Relaxed point defects in FeRh (Pm-3m)

Each is one defect in a periodic cell, named by the atoms that it adds and removes. Nearby atoms may have rearranged, and its site needn't be the most stable one. Unless it was free, the lattice is the bulk crystal's, which may come from another functional.

One interstitial H atom (Fe16HRh16, net moment 70.1 μB), relaxed in r2SCAN with the lattice free:
33
Lattice="6.0582 5.9701 -0.0001 6.0582 0 5.9696 6.0582 -0.0001 -5.9696" pbc="T T T"
H 6.06 1.449 -4.483
Rh 7.775 1.448 -4.483
Rh 10.598 4.436 -4.483
Fe 6.06 2.915 -3.015
Fe 9.115 2.962 -2.968
Fe 9.064 5.903 -2.968
Fe 12.119 5.95 -3.016
Rh 4.54 1.448 -1.503
Rh 7.58 1.448 -1.503
Rh 10.599 1.448 -1.493
Rh 7.555 4.433 -1.498
Rh 10.624 4.433 -1.498
Rh 13.613 4.433 -1.498
Fe 6.06 2.943 -0.009
Fe 12.119 2.915 0.019
Fe 3.057 2.962 -0.028
Fe 9.064 2.962 -0.028
Fe 6.06 5.95 0.02
Fe 9.115 5.903 -0.028
Fe 12.119 5.922 -0.009
Fe 15.122 5.903 -0.028
Rh 4.577 1.448 1.487
Rh 7.544 1.448 1.487
Rh 10.404 1.448 1.487
Rh 7.581 4.437 1.487
Rh 10.599 4.428 1.487
Rh 13.638 4.428 1.487
Fe 6.06 2.943 2.982
Fe 9.064 2.962 3.001
Fe 9.115 5.903 3.001
Fe 12.119 5.922 2.983
Rh 7.58 1.448 4.476
Rh 10.624 4.433 4.472
